Relaxed structures from a DFT study of a vacancy of O at the 180° domain wall on (21-30) in wurtzite ZnO

They can include metastable forms and reference structures, such as a clean host or a free molecule. Learned potentials proposed many of the starting structures, and made any amorphous part.

The defect with the wall at one place (O107Zn108, charge +2), relaxed in r2SCAN+rVV10:
215
Lattice="10.3901 0 0 0 8.5351 0 -0.0003 3.0373 28.6637" pbc="T T T"
O 2.821 0.237 0.387
Zn 4.847 0.248 0.422
O 8.018 0.241 0.395
Zn 10.041 0.248 0.427
Zn 2.258 2.044 0.778
Zn 7.443 2.045 0.786
O 0.231 2.053 0.764
O 5.417 2.057 0.757
O 2.82 5.735 1.461
Zn 4.843 5.736 1.493
O 8.017 5.737 1.469
Zn 10.038 5.737 1.498
O 0.252 7.556 1.797
Zn 2.223 7.556 1.802
O 5.445 7.557 1.796
Zn 7.415 7.557 1.805
O 2.849 2.683 2.505
Zn 4.818 2.68 2.516
O 8.044 2.684 2.509
Zn 10.014 2.679 2.518
O 0.254 4.501 2.856
Zn 2.224 4.509 2.86
O 5.447 4.503 2.856
Zn 7.417 4.51 2.863
O 2.85 8.172 3.553
Zn 4.819 8.172 3.568
O 8.046 8.173 3.555
Zn 10.014 8.171 3.569
O 0.255 1.459 3.913
Zn 2.225 1.461 3.921
O 5.449 1.46 3.912
Zn 7.419 1.461 3.923
O 2.853 5.12 4.613
Zn 4.821 5.118 4.621
O 8.048 5.121 4.614
Zn 10.017 5.117 4.621
O 0.257 6.943 4.958
Zn 2.228 6.949 4.961
O 5.451 6.945 4.958
Zn 7.422 6.949 4.961
O 2.854 2.072 5.674
Zn 4.824 2.069 5.673
O 8.049 2.073 5.675
Zn 10.02 2.068 5.673
O 0.256 3.896 6.017
Zn 2.224 3.9 6.013
O 5.45 3.897 6.018
Zn 7.419 3.9 6.012
O 2.852 7.557 6.722
Zn 4.821 7.557 6.713
O 8.047 7.557 6.721
Zn 10.017 7.556 6.711
O 0.254 0.843 7.075
Zn 2.222 0.846 7.067
O 5.448 0.844 7.078
Zn 7.416 0.845 7.064
O 2.851 4.515 7.777
Zn 4.82 4.508 7.771
O 8.046 4.516 7.776
Zn 10.016 4.507 7.77
O 0.252 6.332 8.124
Zn 2.221 6.338 8.121
O 5.446 6.334 8.126
Zn 7.416 6.338 8.119
O 2.848 1.461 8.839
Zn 4.819 1.462 8.829
O 8.043 1.462 8.835
Zn 10.014 1.461 8.825
Zn 2.25 3.283 9.142
Zn 7.44 3.282 9.137
O 0.227 3.28 9.164
O 5.418 3.282 9.167
Zn 10.042 6.971 9.848
O 2.822 6.958 9.88
Zn 4.847 6.97 9.852
O 8.018 6.962 9.875
O 0.228 8.776 10.232
Zn 2.254 8.768 10.213
O 5.416 8.777 10.239
Zn 7.441 8.769 10.206
Zn 0.25 3.905 11.001
O 2.279 3.894 11.028
Zn 5.446 3.907 11.007
O 7.474 3.896 11.02
Zn 2.855 5.7 11.365
O 4.882 5.716 11.383
Zn 8.046 5.7 11.356
O 10.075 5.712 11.376
Zn 0.262 9.398 12.065
O 2.289 9.388 12.101
Zn 5.458 9.397 12.078
O 7.485 9.392 12.088
Zn 2.901 2.672 12.388
O 4.872 2.683 12.433
Zn 8.092 2.674 12.38
O 10.065 2.681 12.428
Zn 0.323 6.331 13.08
O 2.29 6.341 13.143
Zn 5.514 6.342 13.092
O 7.483 6.337 13.132
Zn 8.105 8.162 13.432
Zn 2.922 8.166 13.45
O 4.889 8.165 13.494
O 10.078 8.152 13.469
Zn 0.346 3.301 14.139
O 2.31 3.289 14.199
Zn 5.536 3.299 14.154
O 7.505 3.296 14.184
Zn 2.952 5.111 14.498
O 4.916 5.123 14.543
Zn 8.141 5.116 14.494
O 10.111 5.122 14.543
Zn 0.36 8.787 15.148
Zn 5.565 8.791 15.2
O 7.532 8.78 15.239
O 2.32 8.775 15.269
Zn 8.149 2.074 15.543
Zn 2.966 2.071 15.564
O 4.932 2.075 15.6
O 10.126 2.065 15.585
Zn 0.398 5.746 16.238
O 2.355 5.732 16.305
Zn 5.589 5.733 16.254
O 7.557 5.736 16.295
Zn 3.022 7.543 16.599
O 4.973 7.563 16.646
Zn 8.16 7.561 16.603
O 10.141 7.563 16.649
Zn 0.382 2.724 17.27
Zn 5.61 2.684 17.315
O 7.581 2.682 17.349
O 2.346 2.689 17.37
Zn 3.035 4.509 17.652
O 4.987 4.513 17.697
Zn 8.167 4.516 17.67
O 10.153 4.554 17.704
Zn 0.561 8.456 18.083
O 2.408 8.176 18.424
Zn 5.568 8.21 18.366
O 7.587 8.183 18.401
Zn 3.04 10.043 18.769
O 4.995 10.025 18.77
Zn 8.191 10.021 18.756
O 10.179 10.043 18.774
Zn 0.565 4.744 19.397
O 2.42 5.131 19.469
Zn 5.568 5.077 19.457
O 7.587 5.101 19.467
Zn 3.056 6.96 19.825
O 5.048 6.96 19.827
Zn 7.735 6.953 19.827
O 2.379 10.619 20.525
Zn 5.629 10.607 20.538
O 7.6 10.599 20.527
Zn 0.42 10.58 20.566
Zn 3.045 3.896 20.921
O 4.997 3.898 20.889
Zn 8.187 3.894 20.906
O 10.171 3.907 20.894
O 2.406 7.559 21.579
O 7.578 7.559 21.608
Zn 5.562 7.575 21.656
O 4.986 9.407 21.943
Zn 0.564 7.688 22.017
Zn 3.033 9.427 21.957
Zn 8.169 9.402 21.976
O 10.152 9.395 21.953
O 2.366 4.504 22.636
O 7.566 4.505 22.638
Zn 0.408 4.499 22.688
Zn 5.598 4.498 22.68
Zn 3.022 6.304 23.046
O 4.972 6.329 23.008
Zn 8.16 6.322 23.046
O 10.139 6.321 23.007
O 2.331 9.983 23.683
O 7.545 9.992 23.71
Zn 0.368 10.04 23.791
Zn 5.575 10.002 23.754
O 4.932 3.29 24.048
Zn 2.97 3.276 24.082
Zn 8.149 3.29 24.089
O 10.12 3.31 24.057
O 2.311 6.938 24.736
O 7.527 6.94 24.764
Zn 5.56 6.95 24.811
Zn 0.35 6.93 24.858
Zn 2.948 8.762 25.132
O 4.912 8.77 25.103
Zn 8.142 8.766 25.148
O 10.114 8.763 25.099
O 2.298 3.895 25.795
O 7.488 3.896 25.808
Zn 0.331 3.894 25.871
Zn 5.518 3.898 25.854
Zn 2.922 5.717 26.2
O 4.888 5.724 26.162
Zn 8.105 5.713 26.217
O 10.076 5.71 26.186
Zn 0.309 9.383 26.921
O 2.279 9.372 26.853
Zn 5.501 9.386 26.913
O 7.474 9.375 26.867
Zn 2.869 11.194 27.21
O 4.893 11.204 27.201
Zn 8.057 11.197 27.219
O 10.086 11.198 27.205
O 2.285 6.339 27.908
O 7.478 6.342 27.923
Zn 5.449 6.357 27.941
Zn 0.256 6.357 27.959
Zn 2.852 8.149 28.284
O 4.879 8.164 28.271
Zn 8.041 8.15 28.294
O 10.072 8.163 28.274

The defect with the wall at one place (O107Zn108, charge +2), relaxed in r2SCAN+rVV10:
215
Lattice="10.3901 0 0 0 8.5351 0 -0.0003 3.0373 28.6637" pbc="T T T"
O 2.911 0.244 0.386
O 8.106 0.242 0.394
Zn 4.939 0.255 0.373
Zn 10.135 0.253 0.367
Zn 2.34 2.049 0.723
Zn 7.53 2.047 0.731
O 0.31 2.059 0.742
O 5.503 2.063 0.749
Zn 4.928 5.744 1.444
Zn 10.124 5.746 1.43
O 2.901 5.74 1.454
O 8.098 5.736 1.466
Zn 2.294 7.557 1.746
O 0.321 7.563 1.793
O 5.514 7.565 1.798
Zn 7.485 7.554 1.754
Zn 10.063 2.679 2.446
O 2.904 2.685 2.498
Zn 4.873 2.689 2.458
O 8.096 2.688 2.508
O 0.309 4.499 2.833
Zn 2.281 4.51 2.798
Zn 7.464 4.514 2.815
O 5.497 4.512 2.859
O 2.883 8.179 3.55
Zn 4.851 8.181 3.52
Zn 10.04 8.185 3.504
O 8.076 8.172 3.563
O 0.275 1.47 3.909
Zn 2.246 1.464 3.861
O 5.471 1.471 3.909
Zn 7.436 1.459 3.864
Zn 10.028 5.135 4.513
O 2.855 5.128 4.605
Zn 4.822 5.139 4.566
O 8.068 5.123 4.634
O 0.261 6.949 4.95
Zn 2.238 6.957 4.909
Zn 7.422 6.954 4.929
O 5.455 6.957 4.966
Zn 4.797 2.08 5.619
Zn 9.989 2.093 5.605
O 2.83 2.083 5.662
O 8.032 2.08 5.671
O 0.246 3.912 6.014
Zn 2.227 3.909 5.97
O 5.413 3.91 6.013
Zn 7.364 3.891 5.962
Zn 10.006 7.607 6.635
O 2.806 7.564 6.716
Zn 4.778 7.566 6.681
O 8.042 7.571 6.735
Zn 2.22 0.863 7.037
Zn 7.351 0.855 7.016
O 0.234 0.902 7.072
O 5.399 0.861 7.064
Zn 9.823 4.802 7.45
Zn 4.819 4.557 7.733
O 2.8 4.529 7.767
O 7.976 4.523 7.788
O 0.208 6.389 8.14
Zn 2.195 6.367 8.122
O 5.391 6.373 8.138
Zn 7.346 6.391 8.134
Zn 9.82 1.093 8.765
O 2.8 1.447 8.834
Zn 4.82 1.425 8.824
O 7.964 1.476 8.836
Zn 2.647 3.299 9.194
O 5.341 3.307 9.194
Zn 7.332 3.307 9.192
O 2.786 6.945 9.894
Zn 9.967 6.926 9.932
Zn 4.758 6.954 9.906
O 8.008 6.964 9.892
O 0.215 8.788 10.261
Zn 2.2 8.776 10.273
O 5.389 8.781 10.257
Zn 7.342 8.776 10.289
O 7.979 3.905 10.947
O 2.809 3.905 10.975
Zn 4.826 3.922 11.023
O 0.235 5.743 11.321
Zn 2.219 5.748 11.344
O 5.401 5.754 11.311
Zn 7.354 5.775 11.325
Zn 9.822 4.035 11.383
O 2.821 9.387 12.005
Zn 4.79 9.38 12.048
O 8.022 9.386 12.003
Zn 9.98 9.383 12.055
O 0.249 2.669 12.375
Zn 2.228 2.67 12.413
O 5.415 2.676 12.376
Zn 7.365 2.65 12.415
O 2.843 6.34 13.077
Zn 4.813 6.349 13.123
O 8.057 6.33 13.052
Zn 10.02 6.388 13.16
O 0.268 8.194 13.424
O 5.456 8.172 13.416
Zn 7.418 8.159 13.449
Zn 2.238 8.173 13.457
O 2.86 3.288 14.131
O 8.077 3.285 14.104
Zn 4.828 3.297 14.179
Zn 10.039 3.278 14.226
O 0.274 5.111 14.468
Zn 2.246 5.114 14.516
O 5.476 5.117 14.471
Zn 7.44 5.109 14.5
O 2.9 8.78 15.175
Zn 4.869 8.78 15.222
O 8.089 8.778 15.163
Zn 10.056 8.777 15.238
O 5.499 2.071 15.53
O 0.311 2.057 15.554
Zn 2.282 2.061 15.585
Zn 7.465 2.065 15.568
O 2.913 5.723 16.235
O 8.108 5.72 16.221
Zn 4.886 5.733 16.28
Zn 10.078 5.731 16.289
O 0.302 7.545 16.572
Zn 2.33 7.545 16.586
Zn 7.517 7.542 16.578
O 5.494 7.551 16.569
O 2.909 2.69 17.291
Zn 4.937 2.704 17.309
O 8.102 2.687 17.276
Zn 10.13 2.705 17.327
O 0.315 4.51 17.642
O 5.508 4.511 17.639
Zn 2.345 4.498 17.662
Zn 7.534 4.497 17.652
O 2.369 8.162 18.426
O 7.565 8.158 18.419
Zn 0.345 8.168 18.458
Zn 5.54 8.168 18.454
Zn 2.944 9.965 18.817
O 4.969 9.977 18.788
Zn 8.129 9.964 18.81
O 10.155 9.973 18.795
Zn 0.348 5.122 19.529
O 2.369 5.122 19.5
Zn 5.543 5.121 19.525
O 7.566 5.12 19.492
Zn 2.971 6.942 19.837
O 4.941 6.941 19.827
Zn 8.164 6.94 19.833
O 10.135 6.941 19.828
Zn 0.373 10.598 20.55
O 2.342 10.604 20.54
Zn 5.568 10.6 20.547
O 7.537 10.603 20.536
Zn 2.969 3.894 20.895
O 4.938 3.888 20.886
Zn 8.163 3.894 20.891
O 10.132 3.886 20.887
Zn 0.371 7.556 21.6
O 2.34 7.558 21.586
Zn 5.567 7.556 21.599
O 7.535 7.557 21.584
O 4.936 9.38 21.942
O 10.13 9.378 21.944
Zn 2.967 9.38 21.953
Zn 8.161 9.38 21.951
O 2.337 4.506 22.645
O 7.533 4.505 22.644
Zn 0.369 4.502 22.652
Zn 5.564 4.503 22.652
Zn 2.963 6.333 22.991
O 4.934 6.329 22.989
Zn 8.157 6.333 22.991
O 10.128 6.328 22.988
Zn 0.365 9.988 23.703
O 2.336 9.993 23.705
Zn 5.56 9.989 23.704
O 7.531 9.992 23.704
Zn 2.966 3.285 24.043
O 4.935 3.281 24.048
Zn 8.161 3.284 24.043
O 10.129 3.28 24.047
Zn 0.368 6.94 24.742
Zn 5.564 6.941 24.743
O 2.337 6.942 24.751
O 7.533 6.942 24.752
Zn 2.968 8.765 25.095
O 4.937 8.764 25.107
Zn 8.163 8.765 25.097
O 10.131 8.763 25.105
Zn 0.369 3.892 25.799
O 2.338 3.9 25.805
Zn 5.564 3.893 25.801
O 7.534 3.9 25.807
Zn 2.969 5.722 26.149
O 4.938 5.718 26.156
Zn 8.163 5.722 26.151
O 10.132 5.717 26.154
Zn 0.371 9.381 26.854
O 2.342 9.382 26.864
Zn 5.566 9.382 26.858
O 7.537 9.381 26.868
Zn 2.944 11.202 27.167
O 4.966 11.201 27.197
Zn 8.134 11.202 27.172
O 10.157 11.199 27.193
O 2.367 6.346 27.905
O 7.563 6.343 27.91
Zn 0.343 6.356 27.878
Zn 5.537 6.355 27.882
Zn 2.943 8.154 28.235
Zn 8.131 8.152 28.242
O 4.968 8.161 28.268
O 10.157 8.16 28.26

The defect with the wall at one place (O107Zn108, charge +2), relaxed in r2SCAN+rVV10:
215
Lattice="10.3901 0 0 0 8.5351 0 -0.0003 3.0373 28.6637" pbc="T T T"
O 2.854 0.245 0.39
Zn 4.881 0.248 0.395
O 8.05 0.246 0.392
Zn 10.077 0.248 0.396
O 0.259 2.055 0.749
O 5.452 2.056 0.75
Zn 2.286 2.051 0.755
Zn 7.479 2.051 0.755
O 2.857 5.739 1.462
Zn 4.882 5.735 1.466
O 8.053 5.739 1.462
Zn 10.078 5.734 1.466
O 0.284 7.556 1.788
Zn 2.256 7.558 1.778
O 5.477 7.558 1.789
Zn 7.449 7.557 1.776
O 2.879 2.685 2.503
Zn 4.849 2.681 2.486
O 8.075 2.686 2.502
Zn 10.045 2.679 2.485
Zn 2.254 4.511 2.836
Zn 7.448 4.511 2.833
O 0.284 4.501 2.851
O 5.478 4.504 2.852
Zn 4.846 8.174 3.538
Zn 10.042 8.172 3.535
O 2.878 8.174 3.554
O 8.074 8.175 3.55
O 0.281 1.459 3.906
Zn 2.251 1.462 3.895
O 5.475 1.462 3.908
Zn 7.444 1.461 3.89
O 2.878 5.122 4.612
Zn 4.846 5.12 4.593
O 8.073 5.122 4.609
Zn 10.041 5.116 4.592
O 0.281 6.943 4.948
Zn 2.251 6.949 4.936
Zn 7.445 6.948 4.929
O 5.474 6.947 4.952
Zn 4.844 2.071 5.647
Zn 10.04 2.067 5.644
O 2.874 2.073 5.674
O 8.07 2.072 5.667
O 0.276 3.893 6.012
Zn 2.244 3.901 5.987
O 5.47 3.899 6.014
Zn 7.437 3.898 5.98
O 2.867 7.557 6.723
Zn 4.835 7.564 6.681
O 8.066 7.558 6.714
Zn 10.035 7.559 6.674
Zn 2.24 0.845 7.043
Zn 7.429 0.844 7.032
O 0.272 0.844 7.075
O 5.461 0.848 7.078
Zn 4.833 4.511 7.746
Zn 10.03 4.504 7.741
O 2.864 4.516 7.776
O 8.063 4.517 7.765
O 0.272 6.33 8.109
Zn 2.243 6.34 8.107
O 5.452 6.339 8.117
Zn 7.417 6.333 8.077
O 2.858 1.455 8.843
Zn 4.832 1.47 8.811
O 8.061 1.461 8.822
Zn 10.028 1.469 8.8
Zn 2.262 3.278 9.115
Zn 7.454 3.279 9.104
O 0.238 3.287 9.17
O 5.434 3.289 9.162
Zn 4.867 6.996 9.824
Zn 10.012 6.99 9.776
O 2.837 6.955 9.892
O 8.016 6.957 9.859
O 0.228 8.773 10.239
Zn 2.266 8.766 10.206
O 5.436 8.794 10.245
Zn 7.457 8.775 10.181
Zn 0.291 3.939 10.981
O 2.308 3.893 11.024
Zn 5.494 3.915 10.988
O 7.522 3.895 11.005
Zn 2.943 5.672 11.344
Zn 8.044 5.708 11.334
O 4.947 5.732 11.37
O 10.085 5.735 11.375
Zn 0.255 9.45 12.034
O 2.284 9.396 12.107
Zn 5.527 9.405 12.079
O 7.559 9.385 12.075
Zn 2.973 2.664 12.353
O 4.928 2.693 12.422
Zn 8.102 2.683 12.377
O 10.09 2.745 12.441
Zn 0.517 6.645 12.772
O 2.358 6.349 13.139
Zn 5.516 6.389 13.081
O 7.532 6.356 13.119
Zn 2.987 8.217 13.481
O 4.944 8.2 13.503
Zn 8.142 8.188 13.473
O 10.13 8.211 13.506
Zn 0.535 2.933 14.123
O 2.389 3.305 14.188
Zn 5.525 3.26 14.182
O 7.543 3.272 14.184
Zn 3.018 5.135 14.544
O 5.008 5.141 14.548
Zn 7.706 5.122 14.541
O 2.352 8.791 15.25
O 7.57 8.771 15.25
Zn 0.395 8.757 15.289
Zn 5.601 8.784 15.267
Zn 3.017 2.069 15.639
O 4.971 2.075 15.613
Zn 8.159 2.068 15.62
O 10.145 2.082 15.615
O 2.392 5.734 16.302
O 7.564 5.73 16.321
Zn 5.546 5.749 16.372
Zn 0.549 5.864 16.738
Zn 3.019 7.602 16.677
O 4.972 7.579 16.668
Zn 8.153 7.574 16.694
O 10.136 7.57 16.676
Zn 0.397 2.673 17.407
O 2.355 2.678 17.36
Zn 5.587 2.671 17.402
O 7.555 2.676 17.36
O 4.966 4.504 17.729
O 10.13 4.495 17.727
Zn 3.015 4.478 17.765
Zn 8.151 4.496 17.761
O 2.329 8.159 18.406
O 7.543 8.167 18.429
Zn 0.366 8.215 18.507
Zn 5.574 8.175 18.473
Zn 2.967 9.987 18.809
O 4.932 9.997 18.774
Zn 8.146 10 18.815
O 10.119 10.019 18.78
O 2.317 5.117 19.457
Zn 5.565 5.122 19.53
O 7.533 5.118 19.482
Zn 0.354 5.102 19.576
O 4.92 6.944 19.825
O 10.122 6.938 19.819
Zn 2.954 6.943 19.856
Zn 8.147 6.946 19.87
O 2.315 10.602 20.527
O 7.506 10.602 20.538
Zn 0.349 10.6 20.587
Zn 5.536 10.604 20.573
Zn 2.941 3.895 20.911
O 4.907 3.897 20.882
Zn 8.123 3.89 20.928
O 10.095 3.882 20.906
Zn 0.338 7.55 21.627
O 2.305 7.553 21.578
Zn 5.53 7.555 21.622
O 7.501 7.554 21.591
O 4.898 9.38 21.94
O 10.093 9.372 21.941
Zn 2.93 9.38 21.969
Zn 8.121 9.38 21.975
O 2.297 4.507 22.635
Zn 0.33 4.502 22.692
Zn 5.519 4.505 22.675
O 7.488 4.508 22.65
Zn 2.923 6.334 23.017
O 4.892 6.332 22.993
Zn 8.116 6.333 23.025
O 10.086 6.327 22.994
Zn 0.319 9.985 23.73
O 2.289 9.991 23.699
Zn 5.514 9.989 23.728
O 7.485 9.991 23.706
O 4.885 3.281 24.046
Zn 2.918 3.283 24.063
Zn 8.111 3.282 24.071
O 10.08 3.275 24.053
Zn 0.318 6.941 24.774
O 2.287 6.942 24.751
Zn 5.513 6.942 24.772
O 7.482 6.942 24.758
Zn 2.915 8.766 25.12
O 4.883 8.765 25.107
Zn 8.11 8.766 25.125
O 10.078 8.762 25.108
Zn 0.313 3.89 25.831
O 2.283 3.899 25.802
Zn 5.506 3.892 25.825
O 7.476 3.899 25.809
Zn 2.911 5.721 26.176
O 4.88 5.717 26.158
Zn 8.106 5.721 26.18
O 10.076 5.715 26.159
Zn 0.31 9.379 26.886
O 2.282 9.38 26.867
Zn 5.504 9.381 26.884
O 7.476 9.381 26.87
Zn 2.876 11.203 27.194
O 4.9 11.2 27.196
Zn 8.071 11.203 27.197
O 10.096 11.197 27.198
O 2.306 6.346 27.91
O 7.5 6.346 27.912
Zn 0.279 6.35 27.909
Zn 5.473 6.351 27.908
Zn 2.876 8.155 28.265
O 4.902 8.158 28.268
Zn 8.071 8.154 28.266
O 10.098 8.156 28.268

The defect with the wall at one place (O107Zn108, charge +2), relaxed in r2SCAN+rVV10:
215
Lattice="10.3901 0 0 0 8.5351 0 -0.0003 3.0373 28.6637" pbc="T T T"
O 2.857 0.246 0.39
Zn 4.883 0.247 0.395
O 8.052 0.247 0.392
Zn 10.079 0.247 0.396
O 0.262 2.054 0.746
O 5.455 2.055 0.746
Zn 2.288 2.053 0.753
Zn 7.481 2.053 0.753
O 2.862 5.738 1.464
Zn 4.887 5.734 1.466
O 8.058 5.739 1.464
Zn 10.083 5.732 1.466
O 0.289 7.554 1.786
Zn 2.261 7.557 1.778
O 5.482 7.556 1.788
Zn 7.454 7.557 1.776
O 2.887 2.685 2.5
Zn 4.856 2.681 2.483
O 8.082 2.686 2.498
Zn 10.052 2.679 2.482
O 0.292 4.5 2.85
Zn 2.263 4.51 2.838
Zn 7.457 4.51 2.836
O 5.487 4.502 2.851
Zn 4.857 8.17 3.539
O 8.084 8.173 3.549
Zn 10.052 8.169 3.534
O 2.889 8.171 3.552
O 0.293 1.457 3.898
Zn 2.261 1.46 3.89
O 5.486 1.459 3.901
Zn 7.455 1.46 3.886
O 2.891 5.118 4.614
Zn 4.859 5.117 4.594
O 8.086 5.119 4.61
Zn 10.054 5.115 4.592
O 0.295 6.942 4.946
Zn 2.265 6.946 4.934
Zn 7.459 6.947 4.929
O 5.488 6.944 4.953
Zn 4.859 2.068 5.639
Zn 10.055 2.064 5.635
O 2.89 2.07 5.666
O 8.086 2.072 5.659
O 0.294 3.889 6.01
Zn 2.263 3.896 5.992
O 5.487 3.894 6.013
Zn 7.456 3.896 5.987
O 2.889 7.555 6.72
Zn 4.858 7.556 6.689
O 8.083 7.558 6.714
Zn 10.053 7.556 6.677
Zn 2.259 0.844 7.037
Zn 7.448 0.847 7.027
O 0.29 0.844 7.065
O 5.481 0.847 7.068
Zn 4.849 4.508 7.74
Zn 10.05 4.503 7.734
O 2.881 4.503 7.782
O 8.083 4.508 7.771
O 0.292 6.328 8.105
Zn 2.261 6.331 8.09
O 5.473 6.332 8.125
Zn 7.438 6.329 8.072
O 2.875 1.451 8.835
Zn 4.846 1.457 8.799
O 8.079 1.464 8.814
Zn 10.044 1.463 8.787
Zn 7.44 3.281 9.134
O 0.283 3.284 9.184
Zn 2.254 3.275 9.152
O 5.476 3.282 9.172
Zn 10.03 6.961 9.803
O 2.874 6.946 9.897
O 8.071 6.949 9.868
Zn 4.849 6.962 9.852
O 0.239 8.77 10.228
Zn 2.272 8.765 10.192
O 5.45 8.775 10.223
Zn 7.469 8.771 10.161
O 2.874 3.878 10.931
Zn 4.904 3.922 10.887
O 8.036 3.911 10.916
Zn 10.042 3.947 10.864
Zn 2.336 5.679 11.236
Zn 7.463 5.724 11.217
O 0.276 5.737 11.252
O 5.446 5.741 11.291
Zn 0.249 9.469 12.013
O 2.277 9.381 12.101
Zn 5.51 9.395 12.053
O 7.544 9.385 12.058
Zn 2.949 2.627 12.409
O 4.959 2.675 12.435
Zn 8.04 2.674 12.404
O 10.09 2.74 12.45
Zn 0.397 6.679 12.858
O 2.308 6.343 13.149
O 7.593 6.347 13.112
Zn 5.478 6.377 13.107
Zn 2.963 8.186 13.472
O 4.927 8.188 13.491
Zn 8.101 8.195 13.469
O 10.091 8.262 13.528
Zn 0.509 2.948 14.125
O 2.371 3.302 14.196
Zn 5.515 3.265 14.184
O 7.531 3.278 14.195
Zn 2.988 5.142 14.531
O 4.981 5.14 14.547
Zn 7.736 5.131 14.535
O 2.344 8.791 15.245
Zn 0.388 8.781 15.31
Zn 5.575 8.788 15.258
O 7.545 8.778 15.25
Zn 3.004 2.067 15.647
O 4.957 2.078 15.617
Zn 8.148 2.068 15.629
O 10.133 2.101 15.629
O 2.379 5.732 16.304
O 7.553 5.73 16.317
Zn 5.536 5.748 16.368
Zn 0.538 5.871 16.739
Zn 3.007 7.601 16.675
O 4.96 7.578 16.663
Zn 8.136 7.577 16.688
O 10.121 7.576 16.676
Zn 0.386 2.685 17.42
O 2.344 2.68 17.366
Zn 5.574 2.672 17.405
O 7.542 2.681 17.365
O 4.957 4.507 17.728
O 10.118 4.506 17.733
Zn 3.006 4.481 17.766
Zn 8.139 4.5 17.762
O 2.317 8.16 18.404
O 7.532 8.169 18.427
Zn 0.355 8.219 18.51
Zn 5.562 8.176 18.468
Zn 2.957 9.987 18.812
O 4.921 9.997 18.776
Zn 8.135 10.001 18.816
O 10.108 10.022 18.785
O 2.308 5.119 19.459
Zn 5.554 5.125 19.529
O 7.522 5.121 19.484
Zn 0.345 5.108 19.582
O 4.91 6.948 19.824
O 10.111 6.943 19.822
Zn 2.944 6.946 19.855
Zn 8.136 6.95 19.869
O 2.305 10.604 20.53
O 7.496 10.604 20.541
Zn 0.339 10.604 20.591
Zn 5.526 10.606 20.573
Zn 2.932 3.896 20.912
O 4.898 3.899 20.882
Zn 8.114 3.893 20.928
O 10.085 3.886 20.908
Zn 0.329 7.554 21.63
O 2.296 7.556 21.579
Zn 5.521 7.558 21.621
O 7.492 7.557 21.591
O 4.889 9.382 21.942
O 10.083 9.375 21.945
Zn 2.922 9.382 21.971
Zn 8.112 9.383 21.977
O 2.289 4.51 22.637
Zn 0.321 4.505 22.694
Zn 5.511 4.508 22.674
O 7.48 4.51 22.651
Zn 2.916 6.337 23.017
O 4.884 6.334 22.992
Zn 8.108 6.335 23.024
O 10.078 6.33 22.995
Zn 0.312 9.988 23.733
O 2.282 9.993 23.702
Zn 5.507 9.991 23.729
O 7.478 9.993 23.708
O 4.878 3.284 24.047
Zn 2.911 3.285 24.064
Zn 8.104 3.285 24.072
O 10.073 3.278 24.055
Zn 0.313 6.943 24.775
O 2.281 6.944 24.752
Zn 5.507 6.944 24.771
O 7.476 6.945 24.758
Zn 2.91 8.768 25.122
O 4.878 8.767 25.107
Zn 8.105 8.768 25.126
O 10.073 8.764 25.11
Zn 0.309 3.892 25.831
O 2.278 3.901 25.804
Zn 5.502 3.894 25.825
O 7.472 3.901 25.81
Zn 2.908 5.723 26.175
O 4.877 5.719 26.157
Zn 8.103 5.723 26.179
O 10.072 5.717 26.159
Zn 0.308 9.38 26.886
O 2.279 9.382 26.869
Zn 5.502 9.382 26.884
O 7.473 9.382 26.872
Zn 2.875 11.205 27.194
O 4.898 11.2 27.195
Zn 8.069 11.204 27.197
O 10.093 11.198 27.198
O 2.305 6.348 27.91
O 7.499 6.349 27.912
Zn 0.278 6.351 27.908
Zn 5.472 6.351 27.907
Zn 2.877 8.156 28.266
O 4.902 8.158 28.267
Zn 8.071 8.156 28.267
O 10.098 8.156 28.268
